Relaxed surfaces of Al3BeAs3Te (Pmn21)

Miller indices refer to the conventional cell with roughly a = 7.9 Å, b = 6.9 Å, c = 6.5 Å. A slab's termination, or an adsorbate's site, needn't be the most stable one. Unless it was free, the lattice is the bulk crystal's, which may come from another functional.

A (010) slab (12 Al, 12 As, 4 Be and 4 Te atoms), relaxed in r2SCAN:
32
Lattice="6.6004 0 0 0 7.9939 0 0 0 26.0195" pbc="T T F"
As 5.823 3.997 7.001
Te 5.646 0 7.063
Be 3.39 0 7.805
Al 3.596 3.997 7.803
As 2.409 1.923 8.326
As 2.409 6.071 8.326
Al 6.511 2.134 8.408
Al 6.511 5.86 8.408
Al 3.292 1.852 10.644
Al 3.292 6.142 10.644
As 5.731 2.102 10.745
As 5.731 5.891 10.745
Al 6.58 0 11.665
Te 2.263 3.997 11.862
Be 6.327 3.997 11.86
As 2.418 0 11.966
As 5.719 3.997 14.054
Be 3.027 0 14.159
Te 5.563 0 14.158
Al 3.28 3.997 14.354
As 2.431 1.895 15.275
As 2.431 6.099 15.275
Al 6.592 2.145 15.375
Al 6.592 5.849 15.375
Al 3.211 1.863 17.611
Al 3.211 6.131 17.611
As 5.709 2.074 17.694
As 5.709 5.92 17.694
Al 0.296 0 18.217
Be 0.09 3.997 18.214
As 2.523 0 19.018
Te 2.345 3.997 18.956

A (120) slab (24 Al, 24 As, 8 Be and 8 Te atoms), relaxed in r2SCAN:
64
Lattice="6.6004 0 0 0 17.4225 0 0 0 26.6394" pbc="T T F"
As 5.771 1.321 7.027
As 2.445 3.759 7.319
Al 3.524 1.668 7.798
As 5.803 8.287 7.838
Al 0.182 3.264 7.979
Te 2.283 10.651 8.113
Al 3.575 8.441 8.602
Te 5.618 15.061 8.588
Be 0.001 10.097 8.781
Al 6.505 0.112 9.032
As 2.399 17.323 9.058
Be 3.364 15.355 9.301
Al 3.283 4.672 9.418
Al 6.567 6.869 9.648
As 5.723 4.557 9.727
As 2.407 6.884 10.01
As 5.734 11.431 10.313
Al 3.268 11.503 10.466
As 2.422 13.819 10.567
Al 6.552 13.719 10.678
Al 3.281 0.771 11.212
As 5.726 1.027 11.187
Te 2.273 3.237 11.48
Be 6.335 3.214 11.49
Be 3.035 7.776 12.025
Te 5.576 7.803 12.011
As 2.422 9.972 12.214
Al 6.582 10.272 12.304
Al 3.288 14.771 12.664
As 5.729 14.584 12.824
Al 6.581 16.885 12.868
As 2.419 17 13.15
As 5.719 4.09 13.489
Al 3.281 4.205 13.771
As 2.429 6.507 13.816
Al 6.589 6.319 13.975
Al 3.282 10.818 14.335
As 5.722 11.119 14.426
Te 2.276 13.287 14.628
Be 6.335 13.314 14.615
Be 3.035 0.454 15.15
Te 5.573 0.431 15.16
Al 6.581 2.897 15.427
As 2.426 2.641 15.453
Al 3.252 7.372 15.961
As 5.722 7.271 16.073
Al 6.569 9.587 16.174
As 2.433 9.659 16.326
As 5.708 14.207 16.629
As 2.423 16.533 16.912
Al 3.267 14.221 16.992
Al 6.583 16.418 17.222
Be 0.064 5.735 17.338
Al 3.205 3.556 17.607
As 5.699 3.768 17.582
Be 3.301 10.994 17.858
Al 0.275 12.65 18.038
Te 2.318 6.03 18.052
Te 5.583 10.44 18.526
Al 3.483 0.404 18.661
Al 0.224 2 18.841
As 2.502 12.803 18.801
As 5.745 17.331 19.321
As 2.471 2.347 19.612

A (110) slab (12 Al, 12 As, 4 Be and 4 Te atoms), relaxed in r2SCAN:
32
Lattice="6.6004 0 0 0 10.5752 0 0 0 23.8605" pbc="T T F"
Te 2.285 2.333 6.951
As 5.793 0.004 7.377
Be 0.013 2 7.749
Al 3.567 0.369 8.071
As 2.467 6.104 8.174
As 5.688 3.728 8.79
Al 3.2 3.903 8.945
Al 0.231 5.855 8.934
Al 6.562 9.738 9.512
Al 3.265 7.551 9.948
As 2.401 9.849 9.863
As 5.711 7.538 10.25
As 2.404 2.887 11.065
Al 6.553 3.173 11.053
Be 3.024 0.724 11.515
Te 5.573 0.729 11.513
Te 2.273 6.825 12.347
Be 6.325 6.83 12.345
Al 3.253 4.381 12.807
As 5.704 4.667 12.795
As 2.411 0.016 13.61
Al 6.565 0.002 13.912
As 5.702 8.28 13.998
Al 3.261 8.391 14.349
Al 3.531 1.698 14.926
Al 6.5 3.651 14.916
As 2.388 3.826 15.07
As 5.767 1.45 15.686
Al 0.267 7.185 15.789
Be 3.313 5.554 16.111
As 2.493 7.55 16.484
Te 5.585 5.221 16.91
